Relaxed point defects in Zr4Mn3Co2Fe3 (Amm2)

Each is one defect in a periodic cell, named by the atoms that it adds and removes. Nearby atoms may have rearranged, and its site needn't be the most stable one. Unless it was free, the lattice is the bulk crystal's, which may come from another functional.

One Zr vacancy (Co8Fe12Mn12Zr15, net moment 60.2 μB), relaxed in r2SCAN:
47
Lattice="-8.3953 4.9927 0 8.3953 4.9927 0 0 -4.9927 -8.7511" pbc="T T T"
Fe -4.097 -1.252 -8.018
Fe 4.253 -1.239 -8.016
Fe 4.253 1.241 -8.016
Fe -4.097 1.253 -8.018
Mn -2.023 -2.51 -7.258
Mn -2.023 2.512 -7.258
Mn 2.122 -2.452 -7.25
Mn 2.122 2.453 -7.25
Co 0.036 -1.212 -6.596
Co 0.036 1.214 -6.596
Co -8.35 1.258 -6.578
Co 0.046 3.736 -6.578
Zr 2.555 4.993 -6.084
Zr -2.584 4.993 -5.863
Zr -2.643 0.001 -5.84
Zr 2.678 0.001 -5.824
Fe -4.163 2.497 -5.821
Fe 4.232 2.497 -5.821
Mn 0.027 0.001 -4.45
Zr -6.781 2.479 -4.37
Zr -1.567 2.494 -4.372
Zr 1.614 2.515 -4.37
Zr 6.828 2.5 -4.372
Mn 0.025 4.993 -4.437
Fe 4.23 1.248 -3.632
Fe -4.189 1.254 -3.639
Fe -4.166 3.746 -3.632
Fe 4.206 3.74 -3.639
Mn -2.073 0.001 -2.895
Mn 2.1 0.001 -2.907
Mn -2.048 4.993 -2.902
Mn 2.115 4.993 -2.884
Co 0.017 -1.269 -2.257
Co 0.017 1.271 -2.257
Co 0.03 3.727 -2.231
Co 0.03 6.26 -2.231
Zr 2.628 2.332 -1.373
Zr -2.609 2.472 -1.434
Zr -5.767 2.662 -1.373
Fe -4.107 4.993 -1.442
Fe 4.221 4.993 -1.438
Zr -2.609 7.515 -1.434
Mn 0.039 2.547 -0.06
Mn 0.039 7.44 -0.06
Zr -1.512 4.993 -0.009
Zr 1.658 4.993 -0.037
Zr 7.182 4.993 -0.019

One Mn vacancy (Co8Fe12Mn11Zr16, net moment 56 μB), relaxed in r2SCAN:
47
Lattice="-8.3953 4.9927 0 8.3953 4.9927 0 0 -4.9927 -8.7511" pbc="T T T"
Zr -1.583 0 -8.735
Fe -4.199 -1.247 -8.011
Fe 4.197 -1.243 -8.019
Fe -4.199 1.247 -8.011
Fe 4.197 1.243 -8.019
Mn -2.077 -2.498 -7.251
Mn 2.078 -2.488 -7.269
Mn -2.077 2.498 -7.251
Mn 2.078 2.488 -7.269
Co 0.005 -1.226 -6.597
Co 0.005 1.226 -6.597
Co 0.002 3.775 -6.588
Co 0.002 6.21 -6.588
Zr 2.639 4.993 -5.89
Zr -2.648 0 -5.826
Zr 2.645 0 -5.842
Fe -4.195 2.494 -5.812
Fe 4.201 2.499 -5.812
Zr -2.614 4.993 -5.817
Mn -0.013 0 -4.43
Zr -6.813 2.522 -4.394
Zr -1.566 2.495 -4.359
Zr 1.583 2.471 -4.394
Zr 6.83 2.498 -4.359
Mn 0.116 4.993 -4.396
Fe -4.274 1.25 -3.639
Fe 4.218 1.256 -3.628
Fe -4.178 3.736 -3.628
Fe 4.121 3.743 -3.639
Mn -2.152 0 -2.903
Mn 2.087 0 -2.904
Mn -2.029 4.993 -2.872
Co -0.013 -1.25 -2.218
Co -0.013 1.25 -2.218
Co 0.074 3.738 -2.216
Co 0.074 6.247 -2.216
Zr 2.617 2.473 -1.453
Zr 2.617 7.513 -1.453
Zr -2.671 2.49 -1.444
Fe -4.191 4.993 -1.445
Fe 4.14 4.993 -1.444
Zr -2.671 7.496 -1.444
Mn -0.011 2.495 -0.066
Mn -0.011 7.49 -0.066
Zr -6.825 4.993 -0.016
Zr 1.57 4.993 -0.03
Zr 6.808 4.993 -0.005

One Fe vacancy (Co8Fe11Mn12Zr16, net moment 57.4 μB), relaxed in r2SCAN:
47
Lattice="-8.3953 4.9927 0 8.3953 4.9927 0 0 -4.9927 -8.7511" pbc="T T T"
Zr -6.778 0 -8.739
Zr -1.617 0 -8.739
Zr 1.486 0 -8.742
Zr 6.909 0 -8.742
Fe -4.198 -1.257 -8.015
Fe 4.198 -1.24 -8.048
Fe 4.198 1.24 -8.048
Fe -4.198 1.257 -8.015
Mn -2.083 -2.505 -7.264
Mn 2.083 -2.487 -7.264
Mn -2.083 2.505 -7.264
Mn 2.083 2.487 -7.264
Co -0.009 -1.234 -6.587
Co -8.387 1.234 -6.587
Co -0.009 1.234 -6.587
Co 0.009 3.759 -6.587
Zr -2.641 0 -5.819
Zr 2.63 0 -5.849
Fe -4.198 2.505 -5.822
Fe 4.198 2.488 -5.822
Zr -2.63 4.993 -5.849
Zr 2.641 4.993 -5.819
Mn -0.019 0 -4.425
Zr -6.82 2.502 -4.371
Zr -1.575 2.502 -4.371
Zr 1.575 2.491 -4.371
Zr 6.82 2.491 -4.371
Mn 0.019 4.993 -4.425
Fe -4.198 1.274 -3.676
Fe 4.198 3.719 -3.676
Fe 4.198 1.245 -3.641
Fe -4.198 3.747 -3.641
Mn 2.076 0 -2.889
Mn -2.076 4.993 -2.889
Mn -2.127 0 -2.835
Mn 2.127 4.993 -2.835
Co -0.002 -1.263 -2.218
Co -0.002 1.263 -2.218
Co 0.002 3.729 -2.218
Co 0.002 6.256 -2.218
Zr -2.621 2.525 -1.451
Zr 2.621 2.468 -1.451
Fe -4.198 4.993 -1.45
Zr -2.621 7.461 -1.451
Zr 2.621 7.518 -1.451
Mn 0 2.496 -0.052
Mn 0 7.489 -0.052

One Co vacancy (Co7Fe12Mn12Zr16, net moment 56.9 μB), relaxed in r2SCAN:
47
Lattice="-8.3953 4.9927 0 8.3953 4.9927 0 0 -4.9927 -8.7511" pbc="T T T"
Fe -4.164 -1.258 -8.008
Fe 4.164 -1.258 -8.008
Fe -4.218 1.245 -8.003
Fe 4.218 1.245 -8.003
Mn -2.082 2.499 -7.263
Mn 2.082 2.499 -7.263
Mn -1.991 -2.525 -7.214
Mn 1.991 -2.525 -7.214
Co 0 3.783 -6.679
Co 0 -1.184 -6.616
Co 0 1.246 -6.598
Zr -2.623 0.015 -5.829
Zr 2.623 0.015 -5.829
Fe -4.216 2.5 -5.82
Fe 4.216 2.5 -5.82
Zr -2.703 4.98 -5.818
Zr 2.703 4.98 -5.818
Mn 0 5.057 -4.558
Mn 0 0.033 -4.447
Zr -1.58 2.518 -4.386
Zr 1.58 2.518 -4.386
Zr -6.788 2.539 -4.333
Zr 6.788 2.539 -4.333
Fe -4.186 1.258 -3.624
Fe 4.186 1.258 -3.624
Fe -4.197 3.751 -3.63
Fe 4.197 3.751 -3.63
Mn -2.076 0.004 -2.884
Mn 2.076 0.004 -2.884
Mn -2.064 5.009 -2.911
Mn 2.064 5.009 -2.911
Co 0 3.74 -2.266
Co 0 6.289 -2.251
Co 0 -1.251 -2.219
Co 0 1.276 -2.231
Zr -2.627 2.494 -1.453
Zr 2.627 2.494 -1.453
Fe -4.191 4.991 -1.439
Fe 4.191 4.991 -1.439
Zr -2.661 7.488 -1.445
Zr 2.661 7.488 -1.445
Mn 0 2.555 -0.116
Mn 0 7.484 -0.062
Zr -6.805 4.961 -0.009
Zr -1.577 5.004 -0.008
Zr 1.577 5.004 -0.008
Zr 6.805 4.961 -0.009
